Relaxed surfaces of CoSc4Sb4 (P-43m)

Miller indices refer to the conventional cell with roughly a = 5.9 Å. A slab's termination, or an adsorbate's site, needn't be the most stable one. Unless it was free, the lattice is the bulk crystal's, which may come from another functional.

A (100) slab (2 Co, 8 Sb and 8 Sc atoms), relaxed in r2SCAN:
18
Lattice="5.9691 0 0 0 5.9691 0 0 0 23.9825" pbc="T T F"
Sb 4.511 1.458 7.411
Sb 1.458 4.511 7.411
Sc 1.573 1.573 7.634
Sc 4.396 4.396 7.634
Co 0 0 8.976
Sb 1.467 1.467 10.535
Sc 4.419 1.551 10.495
Sc 1.551 4.419 10.495
Sb 4.502 4.502 10.535
Sb 4.501 1.468 13.448
Sb 1.468 4.501 13.448
Sc 1.55 1.55 13.486
Sc 4.42 4.42 13.486
Co 0 0 15.006
Sc 4.395 1.574 16.35
Sc 1.574 4.395 16.35
Sb 1.456 1.456 16.572
Sb 4.513 4.513 16.572
